Relaxed structures: NaSbO3/BiGaO3 on CaTiO3(001)

Each layer is strained to the substrate's lattice, and an alloy is one ordered cell. In a superlattice, the layers' middles were held while the interfaces relaxed.

Bulk BiGaO3, strained in its (001) plane, started from a⁻a⁻c⁺ tilts (BiGaO3), relaxed in r2SCAN:
{"group": "Pnma", "cell": {"a": 5.401, "b": 7.875, "c": 5.401}, "sites": [["Bi", "4c", 0.0384, 0.75, 0.4934], ["Ga", "4a", 0, 0, 0], ["O", "4c", 0.0177, 0.25, 0.0836], ["O", "8d", 0.2047, 0.0412, 0.7015]]}

Bulk BiGaO3, strained in its (001) plane, started from a⁻a⁻c⁻ tilts (BiGaO3), relaxed in r2SCAN:
{"group": "C2/c", "cell": {"a": 9.452, "b": 5.401, "c": 5.401, "beta": 123.68}, "sites": [["Bi", "4e", 0, 0.2628, 0.75], ["Ga", "4d", 0.25, 0.25, 0.5], ["O", "4e", 0, 0.3124, 0.25], ["O", "8f", 0.2274, 0.0548, 0.1749]]}

A superlattice of the two layers (11 Bi, 11 Ga, 13 Na, 72 O and 13 Sb atoms), relaxed in r2SCAN:
120
Lattice="5.401 0 0 0 5.401 0 0 0 46.6634" pbc="T T T"
O 3.834 1.195 0.411
O 4.261 3.876 0.387
O 0.419 0.136 1.979
Bi 5.356 2.432 1.982
O 2.293 2.809 1.953
Bi 2.695 5.211 2.007
O 3.817 1.152 3.632
O 4.29 3.831 3.671
Ga 5.391 0.001 3.944
Ga 2.721 2.718 3.985
O 1.611 4.3 4.248
O 1.114 1.599 4.257
Bi 2.667 0.212 5.924
O 3.15 2.605 5.931
Bi 0.033 2.915 5.901
O 4.96 5.316 5.917
O 1.088 1.595 7.551
O 1.612 4.295 7.551
Ga 0 0 7.875
Ga 2.7 2.7 7.875
O 3.789 1.106 8.2
O 4.313 3.806 8.2
O 0.452 0.096 9.844
Bi 5.365 2.493 9.844
O 2.249 2.796 9.844
Bi 2.736 5.193 9.844
O 3.789 1.106 11.488
O 4.313 3.806 11.488
Ga 0 0 11.813
Ga 2.7 2.7 11.813
O 1.088 1.595 12.138
O 1.612 4.295 12.138
Bi 2.665 0.208 13.782
O 3.152 2.605 13.782
Bi 0.036 2.908 13.782
O 4.949 5.305 13.782
O 1.069 1.605 15.436
O 1.612 4.303 15.42
Ga 2.706 2.708 15.745
Ga 5.388 5.389 15.733
O 4.305 3.807 16.046
O 3.762 1.084 16.058
O 0.442 0.108 17.686
Bi 5.396 2.454 17.711
O 2.28 2.79 17.695
Bi 2.721 5.21 17.699
O 3.833 1.133 19.294
O 4.316 3.781 19.479
Ga 0.004 0.024 19.683
Ga 2.689 2.678 19.679
O 1.063 1.609 19.858
O 1.518 4.223 20.002
Bi 0.059 2.973 21.36
Na 2.672 0.17 21.465
O 3.11 2.549 21.677
O 4.976 5.318 21.694
O 1.624 4.293 23.219
O 1.109 1.602 23.294
Sb 0.006 0.005 23.615
Sb 2.735 2.688 23.607
O 3.818 1.104 24.01
O 4.344 3.784 23.95
O 0.5 0.112 25.525
Na 5.385 2.488 25.541
O 2.241 2.847 25.52
Na 2.753 5.188 25.541
O 3.803 1.1 27.095
O 4.325 3.799 27.094
Sb 0.013 0 27.443
Sb 2.712 2.702 27.44
O 1.096 1.609 27.778
O 1.626 4.307 27.79
Na 2.671 0.209 29.366
O 3.178 2.572 29.357
Na 0.042 2.908 29.359
O 4.934 5.275 29.356
O 1.085 1.607 30.933
O 1.616 4.308 30.933
Sb 0 0 31.275
Sb 2.7 2.7 31.275
O 3.785 1.093 31.617
O 4.316 3.794 31.617
O 0.467 0.125 33.198
Na 5.365 2.495 33.198
O 2.234 2.826 33.198
Na 2.737 5.195 33.198
O 3.785 1.093 34.78
O 4.316 3.794 34.78
Sb 0 0 35.122
Sb 2.7 2.7 35.122
O 1.085 1.607 35.464
O 1.616 4.308 35.464
Na 2.664 0.206 37.046
O 3.167 2.575 37.046
Na 0.036 2.906 37.046
O 4.934 5.276 37.046
O 1.084 1.597 38.615
O 1.609 4.3 38.613
Sb 2.695 2.695 38.96
Sb 5.399 5.394 38.971
O 3.783 1.09 39.307
O 4.309 3.789 39.306
O 0.468 0.115 40.893
Na 5.352 2.475 40.881
O 2.208 2.821 40.868
Na 2.733 5.184 40.88
O 3.781 1.087 42.442
O 4.303 3.778 42.443
Sb 2.693 2.685 42.774
Sb 5.39 5.385 42.824
O 1.095 1.589 43.158
O 1.612 4.279 43.157
Na 2.682 0.176 44.702
O 3.164 2.549 44.709
Na 0.02 2.899 44.713
O 4.944 5.259 44.71
Ga 0.019 0.005 46.523
O 1.019 1.714 46.468
O 1.697 4.425 46.466
Sb 2.678 2.739 46.58
